Relaxed structures from a DFT study of the C11b MoSi2(110) / about 10 Å of melt-quenched TaN / C11b MoSi2(110) junction

They can include metastable forms and reference structures, such as a clean host or a free molecule. Learned potentials proposed many of the starting structures, and made any amorphous part.

The stack (Mo50N37Si100Ta37), relaxed in r2SCAN under constraints:
224
Lattice="7.8366 0 0 -3.8877 11.2934 0 0 0 44" pbc="T T F"
Mo 1.962 1.129 6.5
Si 4.567 1.143 6.5
Si 7.194 1.116 6.5
Si 0.655 3.401 6.5
Si 3.282 3.375 6.5
Mo 5.887 3.388 6.5
Si -0.63 5.633 6.5
Mo 1.974 5.647 6.5
Si 4.579 5.66 6.5
Mo -1.938 7.905 6.5
Si 0.667 7.919 6.5
Si 3.294 7.892 6.5
Si -3.245 10.177 6.5
Si -0.618 10.151 6.5
Mo 1.987 10.164 6.5
Mo 0 0 8.764
Si 2.605 0.013 8.764
Si 1.32 2.245 8.764
Mo 3.924 2.259 8.764
Si 6.529 2.272 8.764
Mo 0.012 4.517 8.764
Si 2.617 4.531 8.764
Si 5.244 4.504 8.764
Si -1.295 6.789 8.764
Si 1.332 6.763 8.764
Mo 3.937 6.776 8.764
Si -2.58 9.021 8.764
Mo 0.025 9.035 8.764
Si 2.629 9.048 8.764
Si 1.344 11.28 8.764
Mo 1.971 1.138 11.021
Si 4.57 1.143 11.039
Si 7.192 1.118 11.04
Si 0.658 3.393 11.013
Si 3.285 3.373 11.043
Mo 5.889 3.386 11.031
Si -0.629 5.628 11.021
Mo 1.976 5.643 11.031
Si 4.579 5.651 11.022
Mo -1.941 7.904 11.016
Si 0.671 7.917 11.025
Si 3.294 7.896 11.02
Si -3.247 10.186 11.034
Si -0.619 10.161 11.011
Mo 1.98 10.165 11.015
Si -1.302 6.799 13.231
Si 5.235 0.012 13.321
Si 1.305 2.242 13.294
Mo 3.937 2.275 13.326
Si 6.539 2.257 13.335
Mo 0.017 4.514 13.281
Si 2.617 4.52 13.328
Si 5.244 4.491 13.304
Si 1.349 6.757 13.301
Mo 3.933 6.764 13.293
Si -2.588 9.048 13.276
Mo 0.018 9.039 13.267
Si 2.628 9.063 13.272
Si -1.269 11.291 13.295
Mo 3.951 11.285 13.262
Mo 1.931 1.094 15.448
Si -0.624 5.684 15.369
Si 0.632 7.948 15.413
Si 4.562 5.621 15.533
Mo -1.92 7.861 15.498
Si 3.307 7.972 15.465
Mo 2.007 10.192 15.474
Si 4.692 1.185 15.633
Si 3.179 3.315 15.578
Si 0.663 3.362 15.582
Mo 5.932 3.461 15.627
Mo 1.94 5.717 15.627
Si -0.667 10.136 15.601
Si -3.242 10.155 15.607
Si 7.206 1.131 15.759
N -1.652 7.279 17.634
Ta 4.247 6.998 17.695
Ta 1.814 8.417 17.7
N 5.951 4.07 17.807
Ta 0.085 4.704 17.759
N 1.144 6.432 17.824
Ta 0.22 11.232 17.84
Ta 1.982 1.993 17.918
Ta 3.867 4.172 17.874
Ta -1.922 9.307 17.974
Ta 3.834 11.093 17.99
Ta 6.05 2.021 18.213
N 3.735 8.94 18.405
N 2.088 0.018 18.641
N 3.964 2.12 18.601
N 0.155 9.282 18.617
N 1.76 3.905 18.652
N 0.216 1.573 19.016
N 1.982 11.248 19.093
Ta -0.366 7.277 19.304
N 4.166 5.919 19.396
Ta 2.135 5.619 19.784
Ta 5.863 4.652 19.899
N 1.565 7.706 20.021
N -2.06 8.588 20.054
N 6.11 2.684 20.232
Ta 0.531 3.115 20.335
Ta 3.606 7.974 20.419
Ta 1.054 9.774 20.535
Ta 1.645 0.593 20.586
Ta 3.856 2.597 20.74
N 4.058 0.452 20.943
Ta 6.357 0.769 21.03
N -0.795 6.161 20.974
N 2.195 4.071 21.285
N 2.957 9.883 21.54
N 4.882 4.252 21.792
Ta -1.711 8.605 21.942
N 0.197 1.664 21.967
Ta 0.814 7.279 22.007
N 4.616 7.181 22.131
N -2.156 10.602 22.172
N 0.249 9.447 22.418
Ta 3.245 5.541 22.492
Ta -1.576 5.512 22.702
Ta 3.421 0.205 22.902
Ta 5.867 2.639 22.998
Ta 1.771 2.812 22.998
Ta 3.233 8.486 23.145
N 3.782 2.251 23.183
Ta -3.775 11.207 23.362
N -0.657 7.348 23.617
N -0.39 3.923 23.92
N 2.332 4.616 24.048
N 4.863 5.643 24.219
N 2.453 10.059 24.337
N 1.689 1.088 24.411
N -2.982 9.206 24.443
Ta 0.645 5.703 24.471
Ta 0.617 8.974 24.476
N 2.006 7.487 24.928
N 0.056 11.106 24.924
N 5.726 2.234 25.009
Ta -2.095 7.38 25.305
Ta 3.539 1.916 25.433
Ta 0.077 2.161 25.409
Ta 5.834 4.337 25.484
Ta 3.258 5.861 25.507
Ta 5.912 0.226 25.631
Ta -1.872 10.495 25.704
N -0.776 5.93 25.937
Ta 3.309 8.785 25.922
N -0.675 8.663 26.152
N 3.985 3.804 26.267
Si 0.544 3.752 27.726
Si -0.72 5.993 27.739
Si 0.535 8.326 27.7
Si 3.062 3.761 27.816
Si 4.578 6.136 27.809
Si -3.435 10.583 27.783
Si 4.486 1.403 27.9
Mo 1.877 1.504 27.883
Si 7.043 1.466 27.887
Mo -2.053 8.367 27.915
Mo 5.712 3.696 28.025
Mo 1.9 6.058 27.977
Mo 1.866 10.461 28.097
Si -0.664 10.623 28.092
Si 3.107 8.267 28.308
Si 1.195 2.62 30.107
Si 2.504 4.899 30.145
Si 5.119 4.868 30.135
Si -1.401 7.15 30.147
Mo -0.118 0.359 30.182
Si 2.464 0.396 30.188
Si 5.099 0.367 30.213
Mo 3.788 2.616 30.183
Si 6.422 2.62 30.184
Mo -0.108 4.87 30.152
Si 1.192 7.125 30.173
Mo 3.853 7.121 30.25
Si -2.7 9.401 30.169
Mo -0.108 9.391 30.225
Si 2.491 9.418 30.309
Si 4.44 1.515 32.441
Si 7.08 1.484 32.44
Si 3.158 3.737 32.425
Si 0.538 3.767 32.412
Si -0.745 5.988 32.416
Si -0.744 10.514 32.44
Mo 1.837 1.495 32.455
Mo 5.769 3.749 32.453
Mo 1.861 6.007 32.455
Si 4.474 6.001 32.471
Si 3.184 8.246 32.466
Mo -2.054 8.261 32.464
Si 0.547 8.271 32.463
Si -3.358 10.538 32.453
Mo 1.866 10.533 32.478
Si 5.113 0.347 34.712
Mo -0.119 0.36 34.712
Si 2.486 0.374 34.712
Si 1.201 2.606 34.712
Mo 3.806 2.619 34.712
Si 6.41 2.632 34.712
Mo -0.106 4.878 34.712
Si 2.498 4.891 34.712
Si 5.126 4.864 34.712
Si -1.414 7.15 34.712
Si 1.213 7.123 34.712
Mo 3.818 7.136 34.712
Si -2.699 9.382 34.712
Mo -0.094 9.395 34.712
Si 2.51 9.408 34.712
Mo 1.844 1.49 36.976
Si 4.448 1.503 36.976
Si 7.076 1.476 36.976
Si 3.163 3.735 36.976
Mo 5.768 3.748 36.976
Si 0.536 3.762 36.976
Si -0.749 5.994 36.976
Mo 1.856 6.007 36.976
Si 4.46 6.02 36.976
Mo -2.056 8.266 36.976
Si 0.548 8.279 36.976
Si 3.176 8.252 36.976
Si -3.364 10.538 36.976
Si -0.736 10.511 36.976
Mo 1.868 10.524 36.976

The stack (Mo50N37Si100Ta37), relaxed in r2SCAN under constraints:
224
Lattice="7.8366 0 0 -3.8877 11.2934 0 0 0 44" pbc="T T F"
Mo 1.962 1.129 6.5
Si 4.567 1.143 6.5
Si 7.194 1.116 6.5
Si 0.655 3.401 6.5
Si 3.282 3.375 6.5
Mo 5.887 3.388 6.5
Si -0.63 5.633 6.5
Mo 1.974 5.647 6.5
Si 4.579 5.66 6.5
Mo -1.938 7.905 6.5
Si 0.667 7.919 6.5
Si 3.294 7.892 6.5
Si -3.245 10.177 6.5
Si -0.618 10.151 6.5
Mo 1.987 10.164 6.5
Mo 0 0 8.764
Si 2.605 0.013 8.764
Si 1.32 2.245 8.764
Mo 3.924 2.259 8.764
Si 6.529 2.272 8.764
Mo 0.012 4.517 8.764
Si 2.617 4.531 8.764
Si 5.244 4.504 8.764
Si -1.295 6.789 8.764
Si 1.332 6.763 8.764
Mo 3.937 6.776 8.764
Si -2.58 9.021 8.764
Mo 0.025 9.035 8.764
Si 2.629 9.048 8.764
Si 1.344 11.28 8.764
Mo 1.966 1.131 11.033
Si 4.571 1.14 11.038
Si 7.188 1.121 11.027
Si 0.657 3.39 11.005
Si 3.286 3.372 11.037
Mo 5.883 3.382 11.033
Si -0.633 5.63 10.994
Mo 1.974 5.643 11.026
Si 4.578 5.648 11.016
Mo -1.938 7.911 11.016
Si 0.671 7.922 11.021
Si 3.291 7.897 11.031
Si -3.25 10.187 11.027
Si -0.617 10.162 11.019
Mo 1.987 10.168 11.039
Mo 0 4.5 13.242
Si -1.3 6.767 13.216
Si -2.578 9.041 13.245
Mo 0.001 0.014 13.302
Si 2.608 0.017 13.318
Si 1.314 2.223 13.285
Mo 3.931 2.248 13.331
Si 6.523 2.258 13.337
Si 2.627 4.521 13.309
Si 1.343 6.765 13.275
Mo 3.937 6.765 13.281
Mo 0.032 9.058 13.292
Si 2.621 9.075 13.328
Si 1.347 11.291 13.349
Si 5.23 4.497 13.353
Si -0.57 5.676 15.339
Si 0.693 3.443 15.371
Mo -1.884 7.898 15.425
Si 0.605 7.894 15.447
Si 3.397 7.912 15.429
Si 3.219 3.356 15.55
Mo 1.95 5.62 15.513
Si -3.188 10.183 15.467
Si 4.514 1.12 15.625
Mo 1.895 1.157 15.599
Mo 5.896 3.392 15.629
Si 4.52 5.656 15.624
Mo 2.038 10.144 15.649
Si -0.613 10.196 15.575
Si 7.114 1.126 15.681
N -2.068 7.853 17.419
Ta 2.002 7.856 17.521
Ta -1.574 5.774 17.606
N 1.671 1.415 17.773
Ta 0.216 2.905 17.78
N 2.987 9.563 17.843
N 6.007 3.614 17.884
Ta 3.92 4.214 17.874
Ta -0.388 9.089 17.948
Ta -3.664 11.204 18.002
Ta 5.492 1.414 18.096
N 0.114 7.016 18.355
N 0.59 10.985 18.699
Ta 4.513 8.33 18.763
Ta 1.423 5.506 18.912
N -2.085 10.066 18.915
N 3.952 2.412 19.131
Ta 2.732 0.657 19.262
N 2.678 7.489 19.486
N 0.569 3.69 19.601
Ta 2.102 9.894 19.805
Ta -0.864 7.057 20.167
Ta 5.426 3.273 20.441
Ta 4.053 5.978 20.37
N 0.342 8.813 20.448
Ta 2.637 3.337 20.639
Ta -0.279 1.149 20.662
N 5.12 7.836 20.745
N 1.787 1.562 20.752
N 6.024 5.159 20.813
N 2.133 5.376 20.853
Ta -2.727 9.951 20.967
Ta 0.213 4.603 21.419
Ta 1.688 7.408 21.43
N 5.652 0.069 21.475
N 3.036 9.091 21.711
N 4.191 2.899 21.949
N -0.875 2.722 21.998
Ta 0.144 10.13 22.025
N -0.202 6.575 22.114
N 0.414 0.061 22.299
N 1.573 3.816 22.742
N 3.999 5.859 22.683
N -1.66 9.196 22.73
Ta 4.282 7.894 22.813
Ta 5.411 1.552 22.881
Ta -1.87 5.578 22.999
N 3.434 0.488 23.296
Ta 2.801 10.441 23.44
Ta 2.839 2.432 23.523
N 1.957 7.381 23.55
Ta -0.19 7.889 23.72
Ta -0.237 3.285 23.949
Ta -2.262 10.897 23.88
N 0.91 9.678 23.992
Ta 2.231 5.463 24.084
N 4.121 9.16 24.469
N 1.158 1.712 24.609
N -2.079 6.947 24.582
N 6.105 4.426 24.708
N 3.474 3.906 24.869
Ta 4.378 0.053 25.23
N 0.911 4.491 25.31
Ta 2.091 8.532 25.432
Ta 7.354 1.019 25.644
Ta 5.112 2.739 25.634
N -1.462 10.573 25.74
Ta 4.601 5.491 25.802
N 2.907 6.587 25.8
N -0.025 7.94 25.834
Ta -2.164 8.602 25.756
N 2.404 10.566 25.782
Ta -0.46 5.883 25.863
Ta 2.021 2.952 26.097
Si -1.743 10.635 27.547
Si 0.768 1.404 27.985
Si 5.912 1.479 27.952
Si 4.674 3.745 27.999
Si -1.87 5.944 28.049
Mo -0.411 8.196 28.021
Si 4.688 8.221 28.046
Mo 3.331 10.463 27.966
Mo 3.388 1.497 28.142
Mo -0.539 3.686 28.125
Mo 3.327 5.977 28.131
Si 0.727 10.531 28.147
Si 0.805 5.939 28.186
Si 2.1 8.219 28.189
Si 2.062 3.752 28.4
Si 6.633 0.304 30.249
Si -1.193 9.365 30.227
Mo 1.376 0.33 30.329
Si 3.989 0.337 30.315
Si 0.08 2.576 30.289
Mo 5.324 2.581 30.327
Si -1.197 4.814 30.298
Si 4.03 4.84 30.341
Si 0.095 7.117 30.324
Mo 5.338 7.102 30.285
Mo 1.426 9.36 30.319
Si 4.05 9.396 30.264
Si 2.73 2.54 30.392
Mo 1.405 4.864 30.415
Si 2.739 7.095 30.371
Si 0.749 1.43 32.553
Mo 3.363 1.444 32.601
Si 5.971 1.46 32.565
Mo -0.553 3.712 32.597
Si 2.052 3.716 32.616
Si 4.687 3.694 32.586
Si -1.86 5.982 32.583
Si 0.755 5.972 32.619
Mo 3.379 5.977 32.599
Mo -0.549 8.235 32.58
Si 4.693 8.226 32.572
Si 2.064 8.251 32.593
Si -1.85 10.492 32.569
Si 0.776 10.478 32.586
Mo 3.379 10.481 32.578
Mo 1.397 0.323 34.848
Si 4.001 0.336 34.848
Si 6.629 0.309 34.848
Si 0.089 2.595 34.848
Si 2.716 2.568 34.848
Mo 5.321 2.581 34.848
Si -1.196 4.827 34.848
Mo 1.409 4.84 34.848
Si 4.013 4.854 34.848
Si 0.101 7.112 34.848
Si 2.729 7.086 34.848
Mo 5.333 7.099 34.848
Si -1.183 9.344 34.848
Mo 1.421 9.358 34.848
Si 4.026 9.371 34.848
Si 0.754 1.439 37.112
Mo 3.359 1.452 37.112
Si 5.963 1.465 37.112
Mo -0.553 3.711 37.112
Si 2.051 3.724 37.112
Si 4.679 3.697 37.112
Si -1.861 5.983 37.112
Si 0.767 5.956 37.112
Mo 3.371 5.97 37.112
Mo -0.541 8.228 37.112
Si 2.063 8.242 37.112
Si 4.691 8.215 37.112
Si -1.849 10.5 37.112
Si 0.779 10.474 37.112
Mo 3.383 10.487 37.112

The stack (Mo50N37Si100Ta37), relaxed in r2SCAN under constraints:
224
Lattice="7.8366 0 0 -3.8877 11.2934 0 0 0 44" pbc="T T F"
Mo 1.962 1.129 6.5
Si 4.567 1.143 6.5
Si 7.194 1.116 6.5
Si 0.655 3.401 6.5
Si 3.282 3.375 6.5
Mo 5.887 3.388 6.5
Si -0.63 5.633 6.5
Mo 1.974 5.647 6.5
Si 4.579 5.66 6.5
Mo -1.938 7.905 6.5
Si 0.667 7.919 6.5
Si 3.294 7.892 6.5
Si -3.245 10.177 6.5
Si -0.618 10.151 6.5
Mo 1.987 10.164 6.5
Mo 0 0 8.764
Si 2.605 0.013 8.764
Si 1.32 2.245 8.764
Mo 3.924 2.259 8.764
Si 6.529 2.272 8.764
Mo 0.012 4.517 8.764
Si 2.617 4.531 8.764
Si 5.244 4.504 8.764
Si -1.295 6.789 8.764
Si 1.332 6.763 8.764
Mo 3.937 6.776 8.764
Si -2.58 9.021 8.764
Mo 0.025 9.035 8.764
Si 2.629 9.048 8.764
Si 1.344 11.28 8.764
Mo 1.958 1.13 11.023
Si 4.568 1.145 11.024
Si 7.191 1.119 11.036
Si 0.654 3.4 11.042
Si 3.279 3.385 11.019
Mo 5.885 3.386 11.03
Si -0.627 5.627 11.035
Mo 1.984 5.648 11.023
Si 4.586 5.653 11.032
Mo -1.938 7.903 11.023
Si 0.668 7.916 11.022
Si 3.302 7.893 11.022
Si -3.248 10.177 11.034
Si -0.624 10.152 11
Mo 1.985 10.163 11.016
Si 2.592 0.012 13.252
Si 1.308 2.255 13.318
Mo 3.906 2.272 13.274
Si 6.541 2.273 13.322
Mo 0.035 4.523 13.289
Si 2.624 4.523 13.344
Si 5.253 4.512 13.331
Si 1.363 6.725 13.26
Si -1.281 6.779 13.281
Mo 3.955 6.777 13.308
Si -2.578 9.029 13.303
Mo 0.024 9.042 13.259
Si 2.636 9.051 13.281
Si 1.347 11.284 13.274
Mo 3.941 11.287 13.297
Si 0.583 7.787 15.29
Si 4.517 1.213 15.394
Mo 1.945 1.1 15.506
Mo 5.926 3.398 15.483
Si 3.202 7.92 15.482
Mo 1.958 10.161 15.506
Si 0.658 3.355 15.649
Si 3.264 3.388 15.604
Si -0.676 5.622 15.627
Mo 1.957 5.705 15.585
Si 4.628 5.72 15.592
Mo -1.891 7.915 15.551
Si -3.226 10.156 15.596
Si -0.672 10.18 15.551
Si 7.179 1.158 15.67
N 0.506 10.191 17.033
Ta 1.408 8.349 17.7
Ta 5.352 0.714 17.756
Ta 4.333 4.421 17.794
N 1.063 6.42 17.812
Ta 4.267 8.33 17.785
Ta 0.379 0.116 17.899
Ta 0.286 4.528 17.864
Ta 2.273 2.456 17.96
Ta -1.145 6.832 18.171
Ta -0.938 10.19 18.463
N 2.367 4.421 18.647
N 4.412 2.482 18.659
N 6.146 4.817 18.811
N -2.882 9.747 18.99
N 1.988 0.746 19.12
N -0.193 8.387 19.224
N 6.826 0.9 19.3
N 0.451 2.956 19.259
Ta 2.889 6.37 19.415
N 4.985 7.119 19.41
N 2.686 8.479 19.383
N 0.589 11.053 19.531
Ta 6.275 2.925 19.864
Ta 2.334 10.353 20.151
Ta 3.587 1.408 20.29
Ta 1.518 4.201 20.574
Ta 0.556 1.251 20.735
Ta 5.476 5.636 20.791
Ta 4.424 8.53 20.805
N 3.56 4.952 20.894
N 1.284 6.267 21.013
N -0.804 4.255 21.333
Ta 0.297 8.042 21.263
N 4.152 10.582 21.377
N 4.912 2.387 21.523
N 2.152 2.475 21.464
N -1.575 8.782 21.664
N 3.152 0.088 21.785
N 1.58 9.5 21.836
Ta 2.99 6.428 22.42
Ta 3.798 3.795 22.713
Ta 6.579 2.554 22.772
Ta -2.087 10.434 22.753
Ta 0.027 5.263 22.909
N 3.814 8.256 22.927
N 1.835 4.497 22.978
N 4.997 5.495 22.961
Ta 2.935 11.04 23.045
Ta 4.211 0.986 23.143
Ta -2.133 7.411 23.145
N 0.038 7.412 23.335
Ta 1.423 2.221 23.408
Ta 1.794 8.69 23.84
N 1.04 10.739 24.154
N 2.463 0.67 24.421
N -0.285 1.367 24.441
N 2.516 6.881 24.545
N -1.932 9.334 24.595
N 3.661 4.179 24.849
Ta 5.613 4.645 24.925
N 3.165 9.951 24.917
N 0.008 5.175 25.02
Ta 2.063 5.162 25.409
N 5.495 6.705 25.448
Ta -0.352 7.157 25.372
Ta -3.049 11.091 25.434
Ta 3.971 8.071 25.548
Ta 3.496 2.301 25.636
Ta -0.338 10.296 25.649
Ta 5.96 0.574 25.69
Ta -0.13 3.151 25.699
N 0.882 8.682 25.734
N 5.61 2.651 25.809
Si 3.048 6.732 27.69
Mo 1.766 9.103 27.749
Si 4.421 0.129 27.841
Si 0.524 6.734 27.826
Mo -2.132 6.801 27.782
Si 4.468 9.164 27.818
Si 7.147 0.083 27.869
Mo 5.722 2.336 27.948
Si -0.793 4.538 27.896
Mo 1.865 0.049 27.99
Si 0.548 2.254 27.976
Mo 1.805 4.484 28.005
Si 4.391 4.571 27.967
Si -0.863 9.035 27.95
Si 3.082 2.315 28.117
Si 2.46 7.962 30.019
Si -1.475 5.699 30.107
Si 1.155 5.679 30.141
Mo 3.766 5.706 30.139
Mo -0.144 7.927 30.1
Si 5.078 7.922 30.081
Si 1.2 10.18 30.062
Mo 3.797 10.19 30.114
Si 1.166 1.153 30.202
Mo 3.8 1.151 30.19
Si 6.391 1.155 30.157
Mo -0.172 3.417 30.184
Si 2.45 3.438 30.224
Si 5.081 3.422 30.174
Si -1.414 10.2 30.162
Mo 1.805 0.022 32.417
Si 4.422 0.027 32.418
Si 7.035 0.009 32.407
Si 0.489 2.302 32.428
Si 3.129 2.276 32.43
Mo 5.727 2.289 32.424
Si -0.799 4.547 32.411
Mo 1.81 4.559 32.42
Si 4.415 4.576 32.406
Mo -2.099 6.814 32.399
Si 0.505 6.826 32.403
Si 3.127 6.81 32.395
Si -0.774 9.044 32.394
Mo 1.827 9.062 32.393
Si 4.431 9.072 32.389
Si 1.159 1.148 34.67
Mo 3.764 1.161 34.67
Si 6.368 1.174 34.67
Mo -0.149 3.42 34.67
Si 2.456 3.433 34.67
Si 5.084 3.406 34.67
Si -1.456 5.692 34.67
Si 1.171 5.665 34.67
Mo 3.776 5.678 34.67
Mo -0.136 7.937 34.67
Si 5.096 7.924 34.67
Si 2.468 7.95 34.67
Si -1.444 10.209 34.67
Si 1.184 10.182 34.67
Mo 3.788 10.196 34.67
Mo 1.801 0.032 36.934
Si 4.406 0.045 36.934
Si 7.034 0.018 36.934
Si 0.494 2.304 36.934
Si 3.121 2.277 36.934
Mo 5.726 2.29 36.934
Si -0.791 4.536 36.934
Mo 1.814 4.549 36.934
Si 4.418 4.562 36.934
Mo -2.098 6.808 36.934
Si 0.506 6.821 36.934
Si 3.134 6.794 36.934
Si -0.779 9.053 36.934
Mo 1.826 9.066 36.934
Si 4.431 9.08 36.934

One of the parted halves (Mo25N37Si50Ta37), relaxed in r2SCAN with the first 30 atoms held:
149
Lattice="7.8366 0 0 -3.8877 11.2934 0 0 0 44" pbc="T T F"
Mo 1.962 1.129 6.5
Si 4.567 1.143 6.5
Si 7.194 1.116 6.5
Si 0.655 3.401 6.5
Si 3.282 3.375 6.5
Mo 5.887 3.388 6.5
Si -0.63 5.633 6.5
Mo 1.974 5.647 6.5
Si 4.579 5.66 6.5
Mo -1.938 7.905 6.5
Si 0.667 7.919 6.5
Si 3.294 7.892 6.5
Si -3.245 10.177 6.5
Si -0.618 10.151 6.5
Mo 1.987 10.164 6.5
Mo 0 0 8.764
Si 2.605 0.013 8.764
Si 1.32 2.245 8.764
Mo 3.924 2.259 8.764
Si 6.529 2.272 8.764
Mo 0.012 4.517 8.764
Si 2.617 4.531 8.764
Si 5.244 4.504 8.764
Si -1.295 6.789 8.764
Si 1.332 6.763 8.764
Mo 3.937 6.776 8.764
Si -2.58 9.021 8.764
Mo 0.025 9.035 8.764
Si 2.629 9.048 8.764
Si 1.344 11.28 8.764
Mo 1.969 1.133 11.018
Si 4.57 1.141 11.037
Si 7.191 1.115 11.038
Si 0.657 3.396 11.01
Si 3.285 3.375 11.042
Mo 5.89 3.389 11.029
Si -0.631 5.633 11.018
Mo 1.976 5.645 11.033
Si 4.578 5.653 11.025
Mo -1.944 7.903 11.021
Si 0.67 7.917 11.031
Si 3.293 7.895 11.024
Si -3.248 10.18 11.03
Si -0.619 10.156 11.01
Mo 1.98 10.163 11.016
Si -1.303 6.8 13.248
Si 5.227 0.002 13.323
Si 1.314 2.239 13.264
Mo 3.943 2.276 13.318
Si 6.531 2.259 13.318
Mo 0.018 4.517 13.279
Si 2.615 4.524 13.333
Si 5.245 4.497 13.302
Si 1.346 6.76 13.312
Mo 3.93 6.763 13.306
Si -2.589 9.046 13.291
Mo 0.019 9.033 13.271
Si 2.625 9.062 13.282
Si -1.269 11.279 13.281
Mo 3.938 11.288 13.267
Mo 1.942 1.081 15.403
Si -0.627 5.684 15.399
Si 0.626 7.948 15.435
Si 0.676 3.352 15.493
Si 4.575 5.64 15.55
Mo -1.922 7.872 15.512
Si 3.309 7.978 15.481
Mo 1.99 10.182 15.487
Si 7.2 1.111 15.641
Si 4.655 1.168 15.645
Si 3.179 3.311 15.578
Mo 5.927 3.466 15.608
Mo 1.932 5.715 15.646
Si -0.67 10.136 15.635
Si -3.235 10.155 15.644
Ta 0.136 4.513 17.745
Ta 4.267 7.017 17.715
N -1.633 7.355 17.666
Ta 1.842 8.344 17.721
N 5.969 4.094 17.804
Ta 3.89 4.221 17.837
Ta 2.08 2.017 17.85
N 1.09 6.337 17.891
Ta 0.209 11.221 17.902
Ta 3.875 11.225 17.947
Ta 5.957 2.034 18.067
Ta -1.953 9.359 18.052
N 0.143 2.137 18.324
N 3.755 8.992 18.427
N 0.198 9.264 18.632
N 2.02 0.094 18.685
N 3.983 2.144 18.664
N 1.909 3.886 18.689
N 5.953 0.04 19.037
Ta -0.342 7.225 19.273
N 4.202 5.911 19.42
Ta 2.166 5.608 19.813
Ta 5.895 4.679 19.91
N 1.572 7.68 20.053
N 6.223 2.708 20.171
Ta 0.617 2.903 20.21
N -1.999 8.783 20.172
Ta 3.658 7.968 20.391
Ta 1.255 9.779 20.467
Ta 1.904 0.374 20.774
N 3.966 0.441 20.756
Ta 3.91 2.623 20.767
Ta 6.432 0.829 20.963
N -0.805 6.145 21.006
N 2.117 4.114 21.302
N 3.19 9.934 21.379
N 4.872 4.242 21.824
N 0.442 1.586 21.853
Ta 0.865 7.183 22.049
N 4.589 7.208 22.148
Ta -1.689 8.647 22.064
N 0.353 9.279 22.207
Ta 3.125 5.631 22.658
N -1.881 10.71 22.687
Ta 4.293 0.07 22.837
Ta -1.671 5.543 22.76
Ta 1.739 2.848 22.924
N 3.536 2.127 23.054
Ta 3.361 8.68 23.084
Ta 5.509 2.695 23.289
Ta 7.718 0.157 23.402
N -0.735 7.341 23.64
N -0.727 4.053 23.94
N 2.039 10.425 23.893
N 2.161 4.396 24.301
N 4.819 5.785 24.291
Ta 0.757 8.807 24.436
N 1.259 1.43 24.593
Ta 0.528 5.803 24.678
N 4.453 9.667 24.683
Ta -1.468 10.87 24.899
Ta -0.323 2.42 25.181
Ta 3.459 2.713 25.304
Ta -1.982 7.614 25.311
Ta 5.343 0.382 25.434
Ta 3.176 6.048 25.44
N 5.523 2.454 25.575
N 1.629 7.341 25.71
Ta 5.681 4.615 25.759
N -0.938 9.183 25.755
Ta 3.05 8.918 25.861
N 3.459 0.851 26.065
N -1.014 6.16 26.185
N 3.843 4.36 26.456
